Relaxed surfaces of Ca4BiIn (Pmc21)

Miller indices refer to the conventional cell with roughly a = 5.1 Å, b = 9.6 Å, c = 8.0 Å. A slab's termination, or an adsorbate's site, needn't be the most stable one. Unless it was free, the lattice is the bulk crystal's, which may come from another functional.

A (010) slab with N added as an adsorbate (2 Bi, 8 Ca, 2 In and 1 N atoms), relaxed in RPBE with the first 7 atoms held:
13
Lattice="5.2323 0 0 0 8.1119 0 0 0 23.64" pbc="T T F"
Ca 2.616 8.067 6.641
Bi 0 6.182 7.045
Ca 0 2.918 7.387
Ca 2.616 5.273 8.898
In 2.616 2.026 9.112
Ca 0 7.982 9.881
Ca 0 3.926 11.258
In 2.611 6.441 11.733
Ca 2.613 1.239 13.213
N 2.642 7.077 13.925
Ca 5.216 7.155 13.856
Bi 5.23 2.898 14.396
Ca 2.615 4.866 14.615

A (010) slab (2 Bi, 8 Ca and 2 In atoms), relaxed in RPBE with the first 7 atoms held:
12
Lattice="5.2323 0 0 0 8.1119 0 0 0 23.64" pbc="T T F"
Ca 2.616 8.067 6.641
Bi 0 6.182 7.045
Ca 0 2.918 7.387
Ca 2.616 5.273 8.898
In 2.616 2.026 9.112
Ca 0 7.982 9.881
Ca 0 3.926 11.258
In 2.614 6.08 12.032
Ca 2.616 1.221 12.252
Ca 5.231 6.977 13.759
Bi 0 2.131 14.106
Ca 2.616 4.01 14.517
